Relaxed structures: R-3m Ba3Nb2O8(01-12) on R-3m RbNdSe2(0001)

3 cells of Ba3Nb2O8(01-12) on 8 of RbNdSe2(0001), with [01-1-1] along [1-100]; the film is strained by −3.6% and −5.0% in the plane and +5.1% along its normal. The learned potential PET-MAD placed the film on the substrate, for up to three pairs of terminations. DFT then relaxed up to 6 Å on each side of the interface, with the rest of the substrate held and the rest of the film rigid, and the same atoms of each slab alone.

The interface (36 Ba, 24 Nb, 24 Nd, 96 O, 24 Rb and 48 Se atoms), relaxed in r2SCAN+rVV10:
252
Lattice="-6.5158 -3.7619 0 8.6877 -15.0476 0 0 0 57.6" pbc="T T F"
Rb 4.316 -15.066 6.979
Rb 2.144 -11.304 6.979
Rb -0.028 -7.542 6.979
Rb -2.2 -3.78 6.979
Se 2.167 -16.304 9.047
Se -0.005 -12.542 9.047
Se 4.341 -12.54 9.016
Se -2.177 -8.78 9.047
Se 2.169 -8.778 9.016
Se -4.349 -5.018 9.047
Se -0.003 -5.016 9.016
Se -2.175 -1.254 9.016
Nd 2.152 -13.804 10.692
Nd 6.53 -13.785 10.665
Nd -0.02 -10.042 10.692
Nd 4.358 -10.023 10.665
Nd -2.192 -6.28 10.692
Nd 2.187 -6.261 10.665
Nd -4.364 -2.518 10.692
Nd 0.015 -2.499 10.665
Se 4.344 -15.048 12.337
Se 2.172 -11.286 12.337
Se 6.516 -11.286 12.337
Se 0 -7.524 12.337
Se 4.344 -7.524 12.337
Se -2.172 -3.762 12.337
Se 2.172 -3.762 12.337
Se 0 0 12.337
Rb 2.172 -16.302 14.688
Rb 0 -12.54 14.688
Rb 4.344 -12.54 14.688
Rb -2.172 -8.778 14.688
Rb 2.172 -8.778 14.688
Rb -4.344 -5.016 14.688
Rb 0 -5.016 14.688
Rb -2.172 -1.254 14.688
Se 2.172 -13.794 17.039
Se 6.516 -13.794 17.039
Se 0 -10.032 17.039
Se 4.344 -10.032 17.039
Se -2.172 -6.27 17.039
Se 2.172 -6.27 17.039
Se -4.344 -2.508 17.039
Se 0 -2.508 17.039
Nd 4.344 -15.048 18.65
Nd 2.172 -11.286 18.65
Nd 6.516 -11.286 18.65
Nd 0 -7.524 18.65
Nd 4.344 -7.524 18.65
Nd -2.172 -3.762 18.65
Nd 2.172 -3.762 18.65
Nd 0 0 18.65
Se 2.172 -16.302 20.261
Se 0 -12.54 20.261
Se 4.344 -12.54 20.261
Se -2.172 -8.778 20.261
Se 2.172 -8.778 20.261
Se -4.344 -5.016 20.261
Se 0 -5.016 20.261
Se -2.172 -1.254 20.261
Rb 2.172 -13.794 22.612
Rb 6.516 -13.794 22.612
Rb 0 -10.032 22.612
Rb 4.344 -10.032 22.612
Rb -2.172 -6.27 22.612
Rb 2.172 -6.27 22.612
Rb -4.344 -2.508 22.612
Rb 0 -2.508 22.612
Se -4.336 -7.522 24.913
Se -2.126 -3.74 24.945
Se 4.301 -15.089 24.998
Se 8.669 -15.044 24.963
Se 2.107 -11.299 24.995
Se 6.497 -11.297 25.009
Se 0.02 -7.496 24.952
Se 4.335 -7.522 24.97
Nd -2.166 -8.729 26.539
Nd -4.299 -5.014 26.492
Nd 2.14 -16.361 26.628
Nd 6.511 -16.296 26.608
Nd 4.291 -12.57 26.571
Nd -0.069 -12.536 26.61
Nd 2.161 -8.766 26.593
Nd 0.042 -4.994 26.569
Se 2.265 -6.224 28.142
Se 0.085 -2.464 28.113
Se 6.435 -13.806 28.211
Se 4.266 -10.074 28.153
Se -0.092 -9.938 28.23
Se -2.172 -6.237 28.217
Se -4.306 -2.62 28.192
Se 2.104 -13.849 28.263
Ba 6.284 -11.309 30.337
Rb 0.252 -7.246 30.311
Rb -1.83 -3.634 30.381
Rb 1.605 -11.41 30.584
Rb 4.077 -15.549 30.719
Ba -5.054 -4.954 30.868
O 2.058 -3.952 31.144
O 2.312 -17.781 31.225
Ba -2.447 -9.458 31.204
O -0.745 -12.567 31.252
O -1.867 -1.087 31.62
O 3.949 -10.898 31.733
O 5.973 -13.194 32.079
O 3.003 -7.885 32.139
Nb 7.356 -14.461 32.198
O -0.376 -5.309 32.158
Nb 4.371 -9.204 32.318
Nb 1.066 -4.26 32.639
O -3.16 -4.845 32.944
O -0.501 -10.071 33.226
O -1.612 -7.619 33.167
O 0.588 -2.541 33.191
O 2.532 -14.962 33.288
O 4.194 -17.521 33.518
O 1.445 -12.447 33.573
Ba 4.002 -12.63 33.679
O 2.173 -5.276 33.728
Ba 1 -7.623 33.801
Nb -2.094 -5.991 33.926
Ba -1.958 -2.418 33.865
O 7.82 -14.796 33.97
O 4.968 -9.551 34.044
Nb 3.507 -16.064 34.386
Nb 0.616 -11.03 34.358
O 1.933 -9.848 34.913
O -0.746 -5.083 34.863
O 4.949 -15.069 34.97
Ba -5.114 -4.492 35.055
Ba 0.625 -14.38 35.236
Ba -2.286 -9.335 35.258
O -3.213 -6.573 35.329
O 2.47 -16.512 35.855
O -0.321 -11.526 35.876
O 4.966 -11.976 36.076
O 2.1 -6.949 36.119
O -0.755 -1.947 36.155
Ba 1.114 -4.148 36.44
Ba 6.927 -14.219 36.465
Ba 3.998 -9.188 36.478
O -3.37 -3.319 36.632
O -0.537 -8.28 36.706
O 2.356 -13.341 36.759
Nb 3.87 -12.598 37.46
Nb 0.974 -7.582 37.46
Nb -1.922 -2.566 37.46
O 2.303 -18.487 38.248
O -0.593 -13.472 38.248
O -3.488 -8.456 38.248
O 0.916 -16.059 38.261
O -1.98 -11.043 38.261
O -4.876 -6.028 38.261
Ba 3.567 -16.141 38.368
Ba 0.671 -11.125 38.368
Ba -2.225 -6.109 38.368
O 6.215 -16.201 38.494
O 4.811 -13.784 38.496
O 3.319 -11.185 38.494
O 1.915 -8.768 38.496
O 0.423 -6.169 38.494
O -0.981 -3.752 38.496
Nb 0.349 -14.649 39.292
Nb -2.547 -9.634 39.292
Nb -5.443 -4.618 39.292
O 1.817 -13.8 39.973
O -1.079 -8.784 39.973
O -3.975 -3.768 39.973
Ba 6.709 -14.313 40.289
Ba 3.813 -9.297 40.289
Ba 0.917 -4.281 40.289
O 5.8 -11.499 40.686
O 2.905 -6.483 40.686
O 0.009 -1.467 40.686
O 4.506 -15.584 40.979
O 1.61 -10.568 40.979
O -1.286 -5.552 40.979
Ba 3.593 -12.762 41.386
Ba 0.697 -7.746 41.386
Ba -2.199 -2.73 41.386
O 1.956 -17.012 41.703
O -0.94 -11.996 41.703
O -3.836 -6.98 41.703
Nb 3.443 -16.188 42.376
Nb 0.547 -11.173 42.376
Nb -2.349 -6.157 42.376
O 7.005 -15.888 43.178
O 5.496 -13.3 43.164
O 4.109 -10.872 43.178
O 2.6 -8.284 43.164
O 1.213 -5.856 43.178
O -0.296 -3.269 43.164
Ba 0.243 -14.715 43.284
Ba -2.653 -9.7 43.284
Ba -5.548 -4.684 43.284
O 4.384 -17.374 43.412
O 2.892 -14.776 43.41
O 1.488 -12.358 43.412
O -0.004 -9.76 43.41
O -1.408 -7.342 43.412
O -2.9 -4.744 43.41
Nb 6.437 -14.478 44.208
Nb 3.541 -9.462 44.208
Nb 0.645 -4.447 44.208
O 1.415 -17.441 44.896
O -1.481 -12.425 44.896
O -4.377 -7.409 44.896
Ba 3.38 -12.88 45.206
Ba 0.484 -7.864 45.206
Ba -2.412 -2.849 45.206
O 5.336 -15.065 45.599
O 2.44 -10.05 45.599
O -0.455 -5.034 45.599
O 1.248 -14.32 45.908
O -1.648 -9.304 45.908
O -4.544 -4.288 45.908
Ba 3.176 -16.395 46.368
Ba 0.28 -11.379 46.368
Ba -2.615 -6.364 46.368
O 5.22 -11.858 46.631
O 2.324 -6.843 46.631
O -0.572 -1.827 46.631
Nb 0.184 -14.815 47.344
Nb -2.712 -9.799 47.344
Nb -5.608 -4.783 47.344
O 2.384 -12.236 47.772
O -0.511 -7.22 47.772
O -3.407 -2.204 47.772
Ba 6.42 -14.743 48.019
Ba 3.525 -9.728 48.019
Ba 0.629 -4.712 48.019
O 2.544 -18.294 48.213
O -0.352 -13.278 48.213
O -3.248 -8.262 48.213
O 1.138 -16.039 48.339
O -1.758 -11.023 48.339
O -4.654 -6.007 48.339
O 3.975 -14.674 48.893
O 1.079 -9.658 48.893
O -1.817 -4.642 48.893
Nb 3.222 -12.968 49.264
Nb 0.326 -7.952 49.264
Nb -2.57 -2.937 49.264
O 4.406 -11.652 49.679
O 1.51 -6.636 49.679
O -1.386 -1.62 49.679
Ba 2.879 -16.617 50.161
Ba -0.017 -11.602 50.161
Ba -2.913 -6.586 50.161
O 1.949 -13.175 50.577
O -0.947 -8.159 50.577
O -3.843 -3.143 50.577

The strained slab of R-3m Ba3Nb2O8(01-12) alone (36 Ba, 24 Nb and 96 O atoms), relaxed in r2SCAN+rVV10:
156
Lattice="-6.5158 -3.7619 0 8.6877 -15.0476 0 0 0 33.6" pbc="T T F"
O 1.287 -16.405 7.044
O -0.667 -12.983 7.03
Ba 1.705 -13.888 7.21
O 1.953 -3.67 7.151
Ba -2.353 -9.224 7.611
Ba -5.093 -4.603 7.602
O 5.11 -13.863 7.693
O 3.389 -10.831 7.703
Nb 6.876 -13.785 8.138
Nb 4.384 -9.365 8.121
O 3.313 -7.78 8.13
O 7.681 -15.517 8.18
O -0.488 -5.124 8.409
Nb 1.059 -4.187 8.668
O -0.471 -10.022 9.223
O 3.906 -17.669 9.267
O -3.222 -4.809 9.365
O 2.668 -14.802 9.497
O 1.352 -12.537 9.493
O -1.547 -7.581 9.455
O 0.682 -2.581 9.545
Ba 4.034 -12.47 9.648
Ba 1.131 -7.689 9.581
O 2.278 -5.288 9.557
Ba -1.956 -2.432 9.646
O 6.801 -13.028 9.851
O 4.969 -9.796 9.851
Nb -2.094 -5.987 10.245
Nb 3.555 -16.18 10.308
Nb 0.608 -11.071 10.294
O 5.2 -15.597 10.909
O 1.942 -9.942 10.893
Ba 0.615 -14.472 11.204
O -0.829 -5.091 11.232
Ba -2.292 -9.395 11.403
Ba -5.14 -4.486 11.399
O -3.217 -6.634 11.597
O 2.623 -16.767 11.794
O -0.387 -11.543 11.785
O 2.026 -6.993 12.03
O 4.938 -11.964 12.09
O -0.89 -1.897 12.051
Ba 6.838 -14.159 12.407
Ba 3.997 -9.227 12.404
Ba 1.104 -4.151 12.485
O 2.378 -13.414 12.733
O -3.427 -3.431 12.829
O -0.58 -8.371 12.85
Nb 3.843 -12.594 13.447
Nb 0.947 -7.578 13.447
Nb -1.949 -2.562 13.447
O 2.276 -18.484 14.234
O 0.889 -16.055 14.248
O -0.62 -13.468 14.234
O -2.007 -11.04 14.248
O -3.516 -8.452 14.234
O -4.903 -6.024 14.248
Ba 3.539 -16.137 14.354
Ba 0.644 -11.121 14.354
Ba -2.252 -6.105 14.354
O 6.188 -16.197 14.481
O 4.784 -13.78 14.482
O 3.292 -11.181 14.481
O 1.888 -8.764 14.482
O 0.396 -6.165 14.481
O -1.008 -3.748 14.482
Nb 0.322 -14.646 15.278
Nb -2.574 -9.63 15.278
Nb -5.47 -4.614 15.278
O 1.79 -13.796 15.96
O -1.106 -8.78 15.96
O -4.002 -3.765 15.96
Ba 6.682 -14.309 16.275
Ba 3.786 -9.293 16.275
Ba 0.89 -4.277 16.275
O 5.773 -11.495 16.672
O 2.877 -6.479 16.672
O -0.018 -1.463 16.672
O 4.479 -15.58 16.965
O 1.583 -10.564 16.965
O -1.313 -5.548 16.965
Ba 3.566 -12.758 17.372
Ba 0.67 -7.742 17.372
Ba -2.226 -2.727 17.372
O 1.929 -17.008 17.689
O -0.967 -11.992 17.689
O -3.863 -6.976 17.689
Nb 3.415 -16.185 18.363
Nb 0.52 -11.169 18.363
Nb -2.376 -6.153 18.363
O 6.977 -15.884 19.164
O 5.469 -13.296 19.15
O 4.082 -10.868 19.164
O 2.573 -8.281 19.15
O 1.186 -5.853 19.164
O -0.323 -3.265 19.15
Ba 0.216 -14.712 19.27
Ba -2.68 -9.696 19.27
Ba -5.576 -4.68 19.27
O 4.357 -17.37 19.398
O 2.865 -14.772 19.397
O 1.461 -12.354 19.398
O -0.031 -9.756 19.397
O -1.435 -7.339 19.398
O -2.927 -4.74 19.397
Nb 6.41 -14.474 20.194
Nb 3.514 -9.459 20.194
Nb 0.618 -4.443 20.194
O 1.388 -17.437 20.882
O -1.508 -12.421 20.882
O -4.404 -7.405 20.882
Ba 3.353 -12.876 21.192
Ba 0.457 -7.861 21.192
Ba -2.439 -2.845 21.192
O 5.309 -15.062 21.586
O 2.413 -10.046 21.586
O -0.483 -5.03 21.586
O 1.221 -14.316 21.894
O -1.675 -9.3 21.894
O -4.571 -4.284 21.894
Ba 3.149 -16.391 22.355
Ba 0.253 -11.376 22.355
Ba -2.643 -6.36 22.355
O 5.193 -11.855 22.617
O 2.297 -6.839 22.617
O -0.599 -1.823 22.617
Nb 0.157 -14.811 23.331
Nb -2.739 -9.795 23.331
Nb -5.635 -4.779 23.331
O 2.357 -12.232 23.758
O -0.539 -7.216 23.758
O -3.434 -2.2 23.758
Ba 6.393 -14.74 24.005
Ba 3.497 -9.724 24.005
Ba 0.601 -4.708 24.005
O 2.517 -18.29 24.199
O -0.379 -13.274 24.199
O -3.275 -8.259 24.199
O 1.11 -16.035 24.326
O -1.786 -11.019 24.326
O -4.681 -6.004 24.326
O 3.948 -14.67 24.879
O 1.052 -9.654 24.879
O -1.844 -4.638 24.879
Nb 3.195 -12.965 25.25
Nb 0.299 -7.949 25.25
Nb -2.597 -2.933 25.25
O 4.379 -11.648 25.665
O 1.483 -6.632 25.665
O -1.413 -1.616 25.665
Ba 2.851 -16.614 26.148
Ba -0.044 -11.598 26.148
Ba -2.94 -6.582 26.148
O 1.922 -13.171 26.563
O -0.974 -8.155 26.563
O -3.87 -3.14 26.563
